Relaxed structures: amorphous SiO2/HfO2 with an oxide layer of 75% Pr and 25% Be

Each slab has the added oxide between SiO2 below and HfO2 above. Learned potentials melted, quenched and relaxed it. DFT then relaxed only its middle, for up to 12 steps.

A slab (Be2Hf24O107Pr6Si24), relaxed in r2SCAN:
163
Lattice="10.5 0 0 0 10.5 0 0 0 29" pbc="T T F"
O 7.506 3.908 5.084
O 5.923 6.235 5.274
O 10.264 2.8 5.361
Si 6.281 4.722 5.845
Si 8.931 3.667 5.87
O 4.933 3.802 5.917
O 3.517 6.931 5.903
O 5.306 8.948 5.916
O 1.143 0.468 5.992
O 2.437 2.69 5.998
Si 5.055 7.336 6.139
O 4.754 1.205 6.209
O 9.44 5.187 6.18
Si 0.943 2.064 6.277
O 1.452 8.335 6.398
Si 3.985 2.627 6.546
O 1.377 5.684 6.722
Si 2.263 7.018 6.906
Si 4.836 10.209 6.874
Si 1.723 9.815 6.976
O 8.547 2.899 7.253
O 6.855 5.044 7.334
O 3.308 9.922 7.301
Si 10.419 5.594 7.401
O 5.298 7.05 7.726
O 0.447 2.175 7.846
O 3.798 2.827 8.151
O 10.167 6.987 8.178
O 5.816 10.239 8.18
Si 6.586 6.3 8.319
Si 9.658 3 8.431
O 7.691 7.498 8.384
O 1.031 9.946 8.398
O 2.628 7.058 8.486
O 10.247 4.505 8.584
Si 9.054 7.409 9.25
Si 6.064 0.268 9.731
O 5.661 1.848 9.748
Si 4.282 2.703 9.673
O 9.073 2.535 9.822
O 6.484 5.784 9.853
Si 2.78 7.673 9.914
Be 0.9 9.883 9.876
O 9.4 8.748 10.02
O 7.638 0.128 10.067
O 4.441 4.233 10.149
O 8.953 6.275 10.428
O 1.929 8.789 10.541
O 3.171 2.024 10.633
O 3.798 6.759 10.667
O 10.463 0.281 10.81
O 5.18 10.012 10.908
Si 8.969 10.111 10.858
Si 7.577 5.641 11.046
Si 3.889 5.231 11.264
Si 9.056 3.042 11.354
O 7.808 4.099 11.482
O 2.33 4.926 11.628
O 10.451 3.782 11.697
Si 3.346 1.906 12.268
O 8.71 1.877 12.37
O 7.287 6.452 12.388
Si 4.526 9.793 12.439
O 8.634 9.8 12.404
O 3.21 0.307 12.598
Si 1.273 4.104 12.576
O 4.787 5.297 12.553
O 4.742 2.458 12.757
O 4.104 8.313 12.786
O 1.955 2.61 12.875
O 0.602 8.774 13.258
Pr 0.199 0.585 13.372
Pr 9.031 7.827 13.436
O 5.631 10.256 13.597
Pr 6.799 2.27 13.779
O 0.912 5.096 13.785
Pr 2.248 7.29 13.82
Hf 5.856 6.134 13.979
O 6.796 7.94 14.434
O 6.853 4.622 14.787
O 9.525 2.481 14.922
Si 6.078 9.319 14.931
O 4.25 6.471 15.042
O 9.854 7.239 15.518
O 7.29 10.303 15.477
Pr 9.504 4.792 15.582
O 0.093 10.375 15.654
O 1.841 2.261 15.94
O 2.141 8.017 15.944
O 4.938 8.946 15.974
O 6.543 2.155 16.067
O 4.291 3.808 16.249
Hf 0.056 1.801 16.558
Hf 0.22 8.671 16.689
Si 7.147 0.823 16.778
Hf 3.906 7.336 16.816
Hf 6.111 4.025 16.977
Hf 2.553 3.716 17.123
O 0.242 3.887 17.27
O 8.08 4.667 17.357
O 8.53 1.267 17.459
O 2.642 5.792 17.472
O 5.541 5.945 17.548
O 6.128 0.119 17.792
O 9.209 9.273 18.008
O 1.462 8.837 18.324
O 0.508 0.971 18.372
O 5.828 3.037 18.721
O 2.998 2.795 18.787
O 9.866 6.861 18.807
O 4.453 7.962 18.861
Be 0.981 10.128 18.977
Hf 9.202 4.757 19.111
Hf 9.203 1.005 19.44
Pr 1.821 6.688 19.431
Hf 5.684 9.604 19.366
O 9.08 2.881 19.523
Hf 5.705 6.269 19.535
O 6.984 7.945 19.605
Hf 8.958 8.347 19.703
Hf 4.478 2.514 19.945
O 4.275 0.382 20.017
O 4.118 5.126 20.127
O 7.418 5.273 20.052
O 7.553 10.378 20.105
O 0.445 5.015 20.151
O 0.037 9.948 20.199
O 2.157 1.325 21.768
O 5.658 1.329 21.768
O 9.158 1.324 21.769
O 2.156 6.573 21.752
O 5.654 6.577 21.751
O 9.16 6.573 21.755
O 2.157 4.043 21.953
O 5.659 4.048 21.955
O 9.161 4.043 21.951
O 2.156 9.298 21.959
O 5.658 9.302 21.963
O 9.156 9.298 21.959
Hf 0.409 5.16 22.234
Hf 3.907 5.159 22.233
Hf 7.411 5.16 22.232
Hf 0.407 10.412 22.251
Hf 3.907 10.412 22.25
Hf 7.408 10.413 22.253
Hf 5.659 2.577 23.35
Hf 9.16 2.577 23.35
Hf 2.156 7.819 23.341
Hf 5.656 7.82 23.341
Hf 9.157 7.821 23.343
Hf 2.158 2.575 23.35
O 0.411 1.278 23.727
O 3.908 1.278 23.726
O 7.408 1.28 23.727
O 0.41 6.524 23.711
O 3.906 6.522 23.709
O 7.405 6.525 23.705
O 0.407 3.722 23.769
O 3.907 3.72 23.766
O 7.411 3.722 23.765
O 0.405 8.965 23.772
O 3.905 8.964 23.77
O 7.408 8.966 23.774

A slab (Be2Hf24O107Pr6Si24), relaxed in r2SCAN:
163
Lattice="10.5 0 0 0 10.5 0 0 0 29" pbc="T T F"
O 0.204 5.249 5.219
O 2.096 7.242 5.352
O 9.776 2.42 5.474
O 7.091 1.838 5.619
O 10 7.893 5.574
O 7.37 8.236 5.557
O 4.869 7.239 5.688
O 8.949 10.359 5.683
Si 0.604 6.722 5.839
Si 8.625 1.405 6.105
Si 10.411 3.842 6.056
O 4.255 3.054 6.224
Si 3.409 7.758 6.197
Si 8.78 8.806 6.156
O 3.461 9.398 6.221
Si 6.324 7.329 6.41
Si 5.748 2.313 6.507
O 1.421 3.504 6.639
O 7.015 5.874 6.599
O 5.224 0.851 7.028
O 9.135 4.276 6.968
Si 2.862 2.906 7.145
O 2.651 1.291 7.215
Si 3.783 0.12 7.252
O 6.499 3.457 7.379
Si 7.624 4.631 7.423
O 0.657 6.54 7.457
O 8.755 1.414 7.749
O 3.221 7.095 7.675
O 8.639 8.682 7.804
O 6.136 8.044 7.873
Si 1.826 6.92 8.498
O 3.176 3.6 8.604
O 3.758 9.966 8.713
Si 7.291 8.768 8.763
O 7.843 4.937 8.986
O 7.026 10.352 9.011
Si 8.184 0.968 9.209
O 1.894 5.69 9.483
O 1.942 8.251 9.494
O 7.511 2.297 9.812
Si 2.71 4.38 9.947
Si 3.334 9.018 9.933
Si 7.893 3.827 10.169
O 7.227 8.095 10.24
O 9.238 0.302 10.265
O 4.531 7.958 10.383
O 9.455 3.835 10.527
O 3.997 4.668 10.807
O 1.534 3.675 10.857
Si 5.932 8.051 11.248
O 3.236 10.048 11.217
O 6.887 4.211 11.36
Si 0.162 4.246 11.486
O 10.261 8.643 11.54
O 0.138 5.857 11.73
Si 9.696 10.188 11.71
O 5.709 9.467 12.083
O 0.403 0.657 12.267
Be 4.048 4.973 12.25
O 6.235 6.944 12.38
Si 10.296 7.275 12.451
Si 4.149 9.814 12.544
O 10.335 3.361 12.845
Si 6.522 3.887 12.906
O 8.629 10.168 12.928
Be 7.591 6.44 12.951
O 3.042 5.801 13.06
O 8.904 7.145 13.227
O 3.453 8.495 13.219
Si 0.625 1.94 13.272
O 2.176 2.275 13.339
O 4.943 4.126 13.251
O 7.164 2.546 13.512
O 1 7.561 13.562
O 7.351 5.085 13.699
Si 2.604 7.183 13.746
O 4.429 0.336 13.755
Pr 6.875 0.275 14.304
O 10.345 1.562 14.66
Hf 2.943 3.543 14.738
Pr 10.18 9.717 15.046
Pr 8.819 3.597 15.067
O 1.343 4.48 15.17
Pr 5.514 6.261 15.224
O 3.12 7.177 15.26
O 5.817 8.701 15.628
Pr 3.715 9.692 15.787
O 4.061 4.699 15.98
O 8.194 9.559 16.022
O 2.78 2.087 16.095
O 7.592 1.941 16.155
O 1.521 9.23 16.158
O 7.533 5.263 16.304
Pr 2.121 5.72 17.043
Hf 6.912 8.959 17.456
O 5.609 0.198 17.599
O 5.727 7.066 17.678
O 3.215 7.768 17.748
O 0.397 0.361 17.844
Hf 1.887 1.858 17.813
O 0.802 3.611 17.781
O 0.487 7.312 17.846
O 3.003 0.078 17.92
Hf 7.022 1.764 18.038
O 6.174 3.691 18.127
Hf 7.097 5.621 18.174
Hf 1.662 9.003 18.231
O 8.128 7.556 18.415
O 7.974 10.416 18.615
O 8.746 2.317 18.989
O 3.5 5.368 19.011
O 3.366 2.281 19.102
O 8.806 5.201 19.103
Hf 4.37 7.297 19.33
Hf 4.43 0.129 19.402
Hf 9.695 0.448 19.417
Hf 4.651 3.795 19.443
Hf 10.184 3.755 19.416
Hf 9.817 7.055 19.385
O 5.712 8.974 19.675
O 0.19 9.025 19.811
O 5.8 1.807 19.877
O 0.646 1.949 19.916
O 0.64 5.514 19.938
O 5.873 5.575 19.932
O 3.114 9.003 19.866
O 4.632 0.233 21.535
O 9.884 0.234 21.534
O 4.632 3.733 21.536
O 9.883 3.732 21.531
O 4.633 7.232 21.533
O 9.882 7.239 21.533
O 1.912 0.237 21.728
O 7.161 0.231 21.733
O 1.911 3.736 21.73
O 7.159 3.73 21.73
O 1.91 7.238 21.725
O 7.16 7.234 21.731
Hf 0.797 1.986 22.016
Hf 6.046 1.98 22.02
Hf 0.797 5.488 22.013
Hf 6.047 5.482 22.018
Hf 0.794 8.988 22.014
Hf 6.046 8.983 22.019
Hf 3.38 0.234 23.12
Hf 8.634 0.232 23.122
Hf 3.383 3.735 23.121
Hf 8.634 3.731 23.117
Hf 3.38 7.236 23.116
Hf 8.633 7.235 23.119
O 2.235 1.987 23.545
O 4.677 1.983 23.493
O 7.487 1.983 23.547
O 9.928 1.986 23.489
O 2.237 5.488 23.54
O 4.679 5.487 23.493
O 7.489 5.482 23.542
O 9.929 5.487 23.487
O 2.23 8.987 23.544
O 4.671 8.983 23.487
O 9.924 8.988 23.489
O 7.482 8.983 23.552

A slab (Be2Hf24O107Pr6Si24), relaxed in r2SCAN:
163
Lattice="10.5 0 0 0 10.5 0 0 0 29" pbc="T T F"
O 7.592 0.254 5.504
O 5.003 0.852 5.495
O 8.409 8.034 5.509
O 10.147 10.115 5.73
O 2.281 0.068 5.781
O 4.732 4.597 5.944
O 7.334 5.437 5.881
O 6.743 2.852 6.05
Si 8.635 9.6 6.032
Si 6.46 1.243 6.165
O 3.147 2.494 6.248
O 2.041 4.934 6.218
Si 3.574 0.929 6.293
O 9.927 5.965 6.314
Si 8.407 6.592 6.34
Si 6.264 4.363 6.5
Si 3.355 4.049 6.633
Si 0.918 10.482 6.679
Si 0.693 5.272 7.085
O 0.814 1.424 7.401
O 8.428 9.501 7.641
O 3.861 0.274 7.769
O 6.341 0.931 7.757
O 0.218 3.897 7.75
O 7.872 6.981 7.832
O 5.873 8.886 7.948
O 0.94 9.397 7.883
O 6.105 4.55 8.131
O 3.555 4.084 8.258
O 1.153 6.205 8.313
Si 7.405 8.448 8.336
Si 5.293 10.36 8.409
Si 0.314 2.493 8.491
O 9.287 2.164 8.884
Si 4.897 4.13 9.172
Si 1.468 9.295 9.459
O 3.052 8.89 9.649
O 5.048 2.628 9.821
O 1.124 2.551 9.852
Si 0.766 6.401 9.862
O 7.569 8.662 9.927
O 9.733 5.97 10.039
O 5.078 10.356 10.02
O 0.771 7.993 10.174
O 1.116 0.154 10.254
Si 8.712 2.405 10.356
O 4.893 5.164 10.41
O 7.347 1.569 10.713
O 8.357 3.927 10.67
O 1.7 5.451 10.818
Si 4.163 9.193 10.808
O 7.262 6.327 10.908
Si 5.844 2.124 11.136
Si 8.628 5.474 11.082
O 5.254 8.006 11.067
Si 0.901 1.555 11.209
Si 6.868 7.88 11.18
O 9.724 1.758 11.472
O 1.807 2.859 12.035
O 6.088 3.483 12.023
Si 5.157 4.848 12.002
Si 2.04 4.486 12.088
O 5.365 1.082 12.238
O 3.421 9.476 12.215
O 3.622 4.542 12.506
O 7.507 8.56 12.511
O 1.168 0.695 12.63
O 9.06 5.601 12.61
Pr 7.744 0.387 12.936
O 5.814 5.653 13.199
Be 2.719 8.464 13.267
O 1.303 5.133 13.351
Pr 3.379 1.389 13.532
O 1.184 8.696 13.566
Pr 9.316 7.582 13.922
Si 0.761 10.244 13.896
O 9.646 10.161 14.07
Pr 7.86 4.211 14.264
O 3.586 7.69 14.257
O 7.257 1.662 14.734
O 4.384 2.99 14.818
O 10.024 3.919 14.908
Si 0.795 4.864 14.894
O 1.742 0.368 15.042
O 4.83 0.177 15.111
Pr 4.371 5.461 15.114
O 7.818 6.334 15.121
O 0.463 6.4 15.381
O 2.106 4.366 15.721
Hf 4.292 8.841 15.771
Hf 5.66 1.981 15.93
O 5.567 7.42 16.144
O 6.49 3.917 16.189
O 9.127 8.331 16.287
O 2.349 8.725 16.445
Hf 0.605 7.874 16.764
Hf 7.494 7.133 16.952
Hf 2.244 0.202 17.436
Pr 8.551 0.224 17.447
O 1.218 1.986 17.391
O 3.821 1.93 17.526
O 9.037 2.571 17.451
O 3.879 5.165 17.467
Hf 2.497 3.632 17.645
O 8.872 5.602 17.577
O 0.297 9.776 17.581
Be 10.493 2.892 17.712
O 4.23 9.671 17.679
O 6.489 1.696 17.818
Hf 7.593 3.911 18.021
O 6.957 8.919 18.008
O 0.704 4.239 18.3
O 6.492 5.942 18.257
O 0.831 7.31 18.61
Hf 5 2.067 19.245
Hf 4.838 5.438 19.189
Hf 5.343 8.998 19.201
Hf 9.96 5.645 19.265
O 1.991 10.401 19.326
O 6.046 3.746 19.361
O 9.218 0.007 19.585
O 3.478 3.678 19.55
O 4.241 7.323 19.613
Hf 0.253 9.2 19.606
O 8.742 4.061 19.677
O 9.103 7.409 19.717
O 5.055 0.257 19.958
O 1.764 2.013 21.251
O 7.013 2.017 21.262
O 1.761 5.517 21.255
O 7.009 5.519 21.267
O 1.76 9.008 21.251
O 7.007 9.012 21.264
O 4.292 5.513 21.449
O 4.293 2.012 21.452
O 9.54 2.014 21.456
O 9.538 5.514 21.456
O 4.289 9.01 21.457
O 9.536 9.01 21.46
Hf 3.179 0.261 21.734
Hf 8.428 0.262 21.745
Hf 3.178 3.762 21.733
Hf 8.425 3.763 21.748
Hf 3.175 7.261 21.736
Hf 8.422 7.262 21.75
Hf 0.518 2.01 22.839
Hf 5.763 2.011 22.845
Hf 0.512 5.511 22.841
Hf 5.757 5.511 22.849
Hf 0.516 9.008 22.84
Hf 5.761 9.01 22.849
O 1.811 0.259 23.204
O 7.058 0.264 23.216
O 1.811 3.758 23.208
O 7.057 3.759 23.223
O 1.811 7.264 23.215
O 7.057 7.266 23.228
O 4.616 0.263 23.268
O 9.871 0.262 23.268
O 4.614 3.764 23.265
O 9.87 3.764 23.27
O 4.614 7.258 23.268
O 9.868 7.259 23.272

A slab (Be2Hf24O107Pr6Si24), relaxed in r2SCAN:
163
Lattice="10.5 0 0 0 10.5 0 0 0 29" pbc="T T F"
O 1.678 7.81 5.184
O 2.26 10.498 5.416
O 1.025 2.388 5.626
O 9.948 6.637 5.649
O 1.518 5.007 5.681
O 4.038 8.484 5.835
Si 2.509 8.99 5.941
O 7.526 5.428 5.955
Si 1.042 6.544 5.965
Si 2.102 1.363 6.291
O 3.497 2.172 6.281
O 5.216 6.1 6.316
O 5.687 0.768 6.441
O 5.747 3.474 6.356
Si 0.705 3.779 6.401
O 9.637 4.157 6.374
Si 9.001 5.64 6.503
Si 6.244 4.941 6.802
Si 4.938 7.596 6.844
Si 4.978 2.168 6.896
O 6.199 8.6 7.116
O 2.074 9.091 7.494
O 1.365 6.654 7.564
Si 6.011 10.142 7.583
O 1.629 1.094 7.84
O 0.963 3.523 8.003
O 8.922 6.267 7.995
O 4.189 7.248 8.212
O 7.383 0.137 8.25
O 9.574 1.588 8.3
O 6.573 4.87 8.409
O 4.911 2.234 8.539
Si 1.471 7.997 8.489
Si 0.591 2.062 8.643
O 4.709 10.22 8.608
O 10.448 8.305 8.916
Si 8.236 1.189 9.118
Si 9.388 7.139 9.265
O 7.411 2.528 9.388
Si 4.631 0.996 9.666
Si 6.961 4.019 9.738
Si 3.817 7.158 9.743
O 2.328 7.813 9.86
O 8.137 7.841 10.062
O 0.789 2.191 10.219
O 3.115 1.024 10.26
O 10.157 6.247 10.408
O 8.767 0.455 10.476
O 8.222 4.639 10.522
O 3.728 5.723 10.487
O 4.97 8.002 10.47
O 5.757 4.129 10.793
O 5.591 0.869 10.933
Si 1.817 1.329 11.139
O 0.927 10.387 11.275
Si 9.235 5.421 11.466
Si 9.822 0.085 11.633
Si 4.695 5.012 11.598
Si 8.183 8.063 11.676
Si 5.242 7.907 12.044
O 9.397 9.057 12.115
O 8.419 6.589 12.347
O 6.743 8.553 12.276
O 5.346 6.318 12.444
O 2.017 2.037 12.532
O 10.048 4.548 12.512
O 3.933 4.094 12.645
O 9.793 1.211 12.782
O 4.143 8.751 12.829
Pr 1.721 8.488 13.166
Pr 5.603 0.315 13.256
Be 8.808 1.298 13.973
O 6.165 4.032 14.04
O 0.645 6.521 13.95
O 7.74 0.269 14.11
Si 4.623 3.576 14.075
Si 10.37 5.077 14.061
O 1.398 10.426 14.09
Hf 0.892 2.003 14.225
O 4.475 1.966 14.344
O 0.993 4.061 14.666
Pr 6.748 6.115 14.848
O 8.98 4.953 14.896
O 9.468 2.226 14.991
O 5.875 9.256 15.204
O 3.776 4.225 15.276
O 2.589 8.36 15.534
O 9.958 9.326 15.516
O 1.539 1.528 16.038
Be 9.711 7.881 15.951
Hf 7.786 9.859 15.977
Pr 2.166 5.899 16.058
O 4.812 6.72 16.154
O 8.137 7.7 16.18
Hf 1.375 9.967 16.165
O 7.282 1.573 16.413
Hf 8.472 3.368 16.463
Hf 4.504 8.683 16.608
O 10.492 6.837 16.703
Pr 3.733 2.334 16.801
O 7.181 4.904 16.829
O 3.272 10.342 17.211
O 2.962 4.518 17.748
O 9.683 4.513 17.667
O 6.072 9.879 17.696
O 8.716 10.284 17.699
Hf 8.766 6.462 17.933
O 0.94 9.548 18.063
O 5.485 2.523 18.31
Pr 5.381 5.583 18.313
Hf 6.926 1.21 18.37
O 8.528 2.434 18.517
O 4.392 7.922 18.503
O 6.949 7.333 18.735
O 2.544 1.979 18.951
Hf 2.474 0.012 19.213
O 9.637 7.663 19.163
Hf 9.642 9.569 19.325
Hf 5.904 8.865 19.526
Hf 9.418 3.846 19.596
Hf 2.552 3.898 19.605
O 8.057 5.168 19.747
O 0.755 4.677 19.958
O 4.316 10.242 19.995
O 7.577 10.276 19.963
O 0.657 0.177 20.133
O 4.099 5.015 20.099
O 2.476 3.808 21.692
O 5.979 3.808 21.693
O 9.479 3.809 21.695
O 2.478 9.058 21.68
O 5.976 9.06 21.681
O 9.479 9.063 21.679
O 2.477 1.084 21.875
O 5.978 1.085 21.879
O 9.478 1.089 21.877
O 2.478 6.332 21.886
O 5.979 6.332 21.885
O 9.479 6.335 21.875
Hf 0.727 5.218 22.176
Hf 4.228 5.218 22.177
Hf 7.729 5.217 22.177
Hf 0.727 10.47 22.163
Hf 4.226 10.468 22.161
Hf 7.728 10.471 22.162
Hf 2.478 2.55 23.271
Hf 5.978 2.55 23.273
Hf 9.478 2.551 23.275
Hf 2.478 7.806 23.268
Hf 5.979 7.807 23.267
Hf 9.479 7.805 23.262
O 0.729 3.844 23.648
O 4.226 3.843 23.646
O 7.727 3.843 23.649
O 0.727 9.096 23.633
O 4.226 9.097 23.634
O 7.724 9.096 23.631
O 0.728 1.401 23.694
O 4.226 1.401 23.691
O 7.728 1.401 23.695
O 0.723 6.656 23.697
O 4.228 6.657 23.7
O 7.732 6.657 23.697

A slab (Be2Hf24O107Pr6Si24), relaxed in r2SCAN:
163
Lattice="10.5 0 0 0 10.5 0 0 0 29" pbc="T T F"
O 0.426 2.668 5.148
O 5.72 2.302 5.213
O 3.056 2.138 5.27
O 8.345 2.953 5.3
O 6.562 4.777 5.778
Si 6.883 3.196 5.908
Si 9.728 3.36 6.008
Si 4.426 1.811 6.061
Si 1.737 2.535 6.103
O 10.031 4.957 6.133
O 4.343 6.039 6.103
O 3.531 8.483 6.181
O 1.696 6.511 6.281
O 4.562 0.267 6.437
Si 3.181 6.99 6.683
Si 5.746 5.693 6.827
O 1.871 3.975 6.872
Si 0.891 5.282 6.973
O 1.403 1.349 7.179
O 6.633 6.939 7.315
Si 4.098 9.515 7.304
O 4.299 2.592 7.484
O 6.863 2.815 7.503
O 9.836 2.84 7.562
O 9.449 0.381 8.037
Si 0.095 1.511 8.135
O 5.412 4.876 8.188
O 5.341 8.984 8.193
Si 5.512 3.273 8.303
O 3.284 7.019 8.317
O 10.163 8.141 8.45
O 7.892 8.933 8.365
O 0.522 5.616 8.512
Si 6.588 8.017 8.519
O 2.936 9.624 8.455
Si 9.314 9.464 8.834
Si 2.852 8.233 9.334
Si 0.171 6.931 9.443
O 0.406 1.713 9.706
O 5.514 2.73 9.817
O 6.673 7.295 9.96
O 1.473 7.77 9.996
O 9.664 9.948 10.373
O 9.728 6.326 10.571
O 3.908 8.385 10.565
Si 10.449 0.764 10.97
O 3.437 1.734 11.216
Si 4.705 2.748 11.219
O 3.979 4.226 11.329
Si 6.873 6.598 11.398
Pr 9.489 4.22 11.549
O 1.231 4.162 11.595
O 7.245 5.05 11.577
O 1.336 0.296 11.721
O 2.698 6.393 11.753
Si 3.935 7.414 11.839
O 9.629 1.653 12.027
Si 2.599 4.801 11.969
O 5.324 6.607 12.009
Si 2.55 1.144 12.427
O 5.608 2.618 12.529
O 7.717 7.46 12.481
O 3.837 8.16 13.244
O 3.641 0.241 13.3
O 1.936 1.999 13.647
Pr 5.548 4.626 13.569
O 2.953 4.694 13.604
O 9.287 5.595 13.708
Si 8.625 7.197 13.807
O 9.844 8.217 13.805
O 1.534 9.342 14.009
Si 3.146 9.378 14.004
Be 0.772 8.022 14.122
Pr 10.386 0.863 14.351
O 9.504 3.071 14.769
O 1.583 6.831 14.808
O 7.335 4.329 14.939
Si 2.465 5.45 14.945
Si 8.936 4.564 14.981
O 7.777 7.233 15.156
O 3.572 9.277 15.542
O 4.992 3.434 15.568
O 3.824 6.085 15.634
Pr 3.342 1.838 15.715
O 8.619 0.246 15.872
Pr 7.109 2.132 15.931
O 1.735 4.432 15.943
O 1.205 0.829 16.345
O 5.371 0.732 16.358
O 9.242 5.349 16.391
Hf 2.729 7.737 16.511
Be 8.25 6.854 16.581
O 1.087 8.502 17.249
Pr 5.101 4.938 17.468
O 9.093 7.909 17.585
Hf 8.469 9.87 17.61
O 7.199 6.187 17.675
O 6.657 8.87 17.835
O 3.235 3.377 17.87
O 7.069 3.55 17.884
O 3.322 0.755 17.951
O 10.313 3.337 17.963
Hf 1.513 4.528 17.972
O 3.721 8.73 17.959
Hf 1.503 10.329 17.996
O 2.788 6.247 18.107
Hf 5.201 10.279 18.086
O 7.253 0.887 18.304
Hf 8.731 4.864 18.379
O 10.033 0.354 18.564
O 0.169 5.838 18.708
O 5.179 6.381 19.416
Hf 6.902 7.498 19.373
Hf 10.183 7.651 19.368
Hf 10.443 2.139 19.55
Hf 3.372 2.184 19.498
Hf 6.696 2.397 19.541
Hf 3.578 7.552 19.571
O 1.639 1.064 19.727
O 5.11 1.089 19.654
O 8.519 6.262 19.836
O 1.584 3.59 19.911
O 5.072 3.583 19.906
O 1.548 8.579 19.872
O 8.556 8.884 19.925
O 8.615 3.318 19.953
O 5.138 8.867 20.003
O 3.337 2.394 21.612
O 6.845 2.392 21.616
O 10.335 2.394 21.615
O 3.336 7.646 21.605
O 6.84 7.641 21.607
O 10.335 7.646 21.605
O 3.334 4.919 21.808
O 6.837 4.918 21.808
O 10.333 4.92 21.807
O 3.339 10.172 21.801
O 6.838 10.169 21.797
O 10.335 10.173 21.799
Hf 1.583 3.805 22.098
Hf 5.085 3.807 22.099
Hf 8.585 3.801 22.102
Hf 1.585 9.058 22.085
Hf 5.087 9.056 22.089
Hf 8.586 9.052 22.085
Hf 3.338 1.141 23.194
Hf 6.838 1.134 23.194
Hf 10.335 1.137 23.195
Hf 3.333 6.394 23.192
Hf 6.836 6.391 23.194
Hf 10.334 6.394 23.191
O 1.587 2.432 23.569
O 5.085 2.433 23.569
O 8.586 2.429 23.577
O 1.583 5.244 23.622
O 5.085 5.247 23.621
O 8.583 5.242 23.625
O 1.582 7.686 23.558
O 5.082 7.687 23.564
O 8.586 7.684 23.563
O 1.586 10.491 23.614
O 5.09 10.491 23.617
O 8.584 10.486 23.615

A slab (Be2Hf24O107Pr6Si24), relaxed in r2SCAN:
163
Lattice="10.5 0 0 0 10.5 0 0 0 29" pbc="T T F"
O 8.34 2.939 5.12
O 9.342 5.638 5.359
O 2.795 9.296 5.55
O 4.373 0.968 5.708
O 0.444 3.66 5.718
O 0.24 7.899 5.684
Si 9.357 4.074 5.806
O 2.63 5.498 5.825
O 7.881 7.636 6.081
O 5.598 9.187 6.13
O 5.832 3.13 6.249
Si 9.432 7.019 6.227
O 2.979 3.093 6.325
Si 4.148 9.952 6.256
Si 1.805 4.212 6.45
O 5.072 6.774 6.418
Si 1.552 8.604 6.423
Si 7.42 2.819 6.528
Si 4.413 2.364 6.557
Si 6.339 7.835 6.695
Si 3.541 6.37 6.873
O 8.438 3.956 7.204
O 2.469 7.542 7.288
O 0.802 9.751 7.287
O 7.462 1.465 7.462
O 9.897 6.681 7.767
O 3.784 10.035 7.848
O 1.189 4.68 7.907
O 4.423 2.023 8.145
O 3.766 5.393 8.148
O 6.7 7.83 8.272
Si 0.62 0.262 8.526
O 9.77 1.144 8.512
O 1.883 1.278 8.526
Si 3.447 0.871 8.71
Si 0.252 5.694 8.768
Si 8.202 1.289 8.916
O 6.135 4.253 9.284
Si 4.66 4.979 9.448
O 7.449 0.083 9.64
O 9.717 4.826 9.657
O 8.086 2.57 9.841
O 1.056 6.625 9.807
Si 6.471 7.322 9.805
O 0.686 10.045 9.998
O 5.132 6.432 10.054
O 7.849 6.593 10.193
O 3.751 1.056 10.314
O 3.808 3.9 10.322
Si 6.919 3.446 10.487
Si 8.807 5.478 10.821
O 6.335 8.574 10.841
O 8.942 8.965 10.879
Si 7.502 9.734 11.025
Si 4.206 2.493 11.113
O 5.831 2.544 11.244
Si 10.385 9.485 11.317
Si 0.941 6.721 11.423
O 7.785 4.414 11.489
O 0.859 8.287 11.843
O 9.936 6.084 11.872
O 2.187 5.971 12.051
O 7.27 10.424 12.42
O 10.307 0.071 12.515
O 3.514 2.328 12.517
Pr 2.054 0.693 12.975
Si 2.744 6.14 13.617
O 3.86 7.357 13.726
Pr 6.058 8.513 13.748
O 8.491 8.498 13.876
O 3.259 4.744 14.161
O 6.766 6.408 14.182
Hf 8.816 10.385 14.314
Pr 9.396 6.414 14.448
O 1.486 6.756 14.442
O 1.132 2.175 14.471
Be 4.156 3.665 14.706
O 9.033 2.066 14.843
O 5.711 3.968 14.78
O 2.446 10.29 15.008
O 7.005 0.146 15.15
Si 10.386 2.813 15.35
Si 6.293 5.409 15.355
O 10.287 4.385 15.515
O 3.806 2.41 15.621
O 5.066 9.034 15.742
Pr 2.997 8.058 15.879
O 9.836 9.966 15.9
Hf 2.273 1.391 16.139
Pr 7.006 2.49 16.059
O 7.687 4.997 16.083
Be 5.901 10.21 16.188
O 10.057 7.31 16.345
O 5.132 5.947 16.394
O 0.395 2.196 16.843
O 5.726 0.736 17.335
Hf 9.576 8.806 17.616
Pr 9.529 5.492 17.758
O 2.951 0.596 17.876
O 3.051 6.789 17.936
O 8.462 3.144 17.991
O 5.765 3.517 17.982
O 8.053 7.431 17.98
O 8.301 0.077 18.08
O 3.197 3.544 18.111
Hf 4.42 5.26 18.156
Hf 4.562 1.908 18.441
Hf 9.693 1.518 18.497
O 0.358 10.257 18.526
O 0.285 7.634 18.793
O 0.81 5.082 19.241
O 5.905 5.598 19.411
O 5.89 8.866 19.481
Hf 1.964 0.146 19.631
Hf 7.2 3.585 19.583
Hf 1.907 6.965 19.586
O 0.752 1.986 19.686
Hf 1.96 3.611 19.718
Hf 7.072 7.28 19.667
Hf 7.043 10.444 19.667
O 5.977 1.758 19.847
O 8.372 5.247 20.018
O 2.745 8.835 20.044
O 3.283 1.773 20.137
O 8.503 1.829 20.146
O 3.256 5.285 20.127
O 8.407 8.895 20.185
O 2.013 0.077 21.776
O 7.264 0.076 21.766
O 2.013 3.575 21.775
O 7.265 3.575 21.765
O 2.015 7.074 21.776
O 7.266 7.074 21.765
O 4.539 0.071 21.97
O 9.791 0.07 21.967
O 4.539 3.571 21.97
O 9.792 3.572 21.965
O 4.54 7.07 21.968
O 9.793 7.072 21.963
Hf 8.678 5.321 22.25
Hf 8.679 8.82 22.25
Hf 3.426 1.821 22.262
Hf 8.678 1.821 22.25
Hf 3.426 5.32 22.262
Hf 3.428 8.82 22.261
Hf 0.761 0.07 23.358
Hf 6.015 0.069 23.352
Hf 0.761 3.57 23.358
Hf 6.015 3.57 23.352
Hf 0.761 7.07 23.357
Hf 6.015 7.069 23.351
O 2.056 1.824 23.735
O 7.308 1.823 23.722
O 2.055 5.321 23.733
O 7.308 5.323 23.72
O 2.056 8.823 23.732
O 7.307 8.822 23.72
O 4.869 1.82 23.783
O 10.115 1.821 23.778
O 4.868 5.32 23.783
O 10.114 5.322 23.779
O 4.868 8.819 23.783
O 10.114 8.819 23.78
